Relaxed surfaces of K2Zn5As4 (Cmcm)

Miller indices refer to the conventional cell with roughly a = 11.6 Å, b = 7.0 Å, c = 11.6 Å. A slab's termination, or an adsorbate's site, needn't be the most stable one. Unless it was free, the lattice is the bulk crystal's, which may come from another functional.

A (100) slab with H added as an adsorbate (16 As, 1 H, 8 K and 20 Zn atoms), relaxed in r2SCAN with the first 28 atoms held:
45
Lattice="7.0475 0 0 0 11.6064 0 0 0 26.2919" pbc="T T F"
K 0 0 6.52
K 0 5.803 6.52
As 5.376 2.902 7.067
As 1.672 8.705 7.067
Zn 3.061 2.902 7.742
Zn 3.986 8.705 7.742
Zn 4.791 1.237 8.936
Zn 4.791 4.566 8.936
Zn 2.257 7.041 8.936
Zn 2.257 10.369 8.936
As 1.881 1.156 8.996
Zn 0.007 2.902 9.033
As 1.881 4.647 8.996
As 5.166 6.959 8.996
Zn 7.041 8.705 9.033
As 5.166 10.45 8.996
Zn 2.715 2.902 10.664
Zn 4.333 8.705 10.664
As 5.3 2.902 10.864
As 1.748 8.705 10.864
K 0 0 11.558
K 0 5.803 11.558
K 3.524 0 12.233
K 3.524 5.803 12.233
As 1.776 2.902 12.928
As 5.271 8.705 12.928
Zn 6.239 2.902 13.128
Zn 0.809 8.705 13.128
As 5.443 4.625 14.75
As 5.443 1.178 14.751
Zn 3.47 2.902 14.801
As 1.631 6.93 14.797
Zn 5.757 7.033 14.841
Zn 3.493 8.704 14.802
Zn 5.756 10.377 14.841
As 1.632 10.479 14.797
Zn 1.003 1.279 14.963
Zn 1.003 4.524 14.962
Zn 0.457 8.705 16.005
Zn 6.285 2.902 16.543
As 1.809 2.902 16.686
As 5.184 8.705 16.708
K 3.669 0.226 17.345
K 3.669 5.577 17.344
H 5.473 2.901 17.902

A (100) slab (16 As, 8 K and 20 Zn atoms), relaxed in r2SCAN with the first 28 atoms held:
44
Lattice="7.0475 0 0 0 11.6064 0 0 0 26.2919" pbc="T T F"
K 0 0 6.52
K 0 5.803 6.52
As 5.376 2.902 7.067
As 1.672 8.705 7.067
Zn 3.061 2.902 7.742
Zn 3.986 8.705 7.742
Zn 4.791 1.237 8.936
Zn 4.791 4.566 8.936
Zn 2.257 7.041 8.936
Zn 2.257 10.369 8.936
As 1.881 1.156 8.996
Zn 0.007 2.902 9.033
As 1.881 4.647 8.996
As 5.166 6.959 8.996
Zn 7.041 8.705 9.033
As 5.166 10.45 8.996
Zn 2.715 2.902 10.664
Zn 4.333 8.705 10.664
As 5.3 2.902 10.864
As 1.748 8.705 10.864
K 0 0 11.558
K 0 5.803 11.558
K 3.524 0 12.233
K 3.524 5.803 12.233
As 1.776 2.902 12.928
As 5.271 8.705 12.928
Zn 6.239 2.902 13.128
Zn 0.809 8.705 13.128
As 5.404 1.155 14.794
Zn 3.531 2.901 14.755
As 5.403 4.647 14.794
As 1.638 6.96 14.796
Zn 3.512 8.705 14.76
As 1.638 10.449 14.796
Zn 1.259 1.236 14.855
Zn 1.26 4.567 14.854
Zn 5.775 7.042 14.856
Zn 5.775 10.367 14.856
Zn 0.456 8.705 16.048
Zn 6.577 2.902 16.054
As 1.848 2.901 16.721
As 5.189 8.704 16.726
K 3.515 5.804 17.268
K 3.516 11.605 17.268
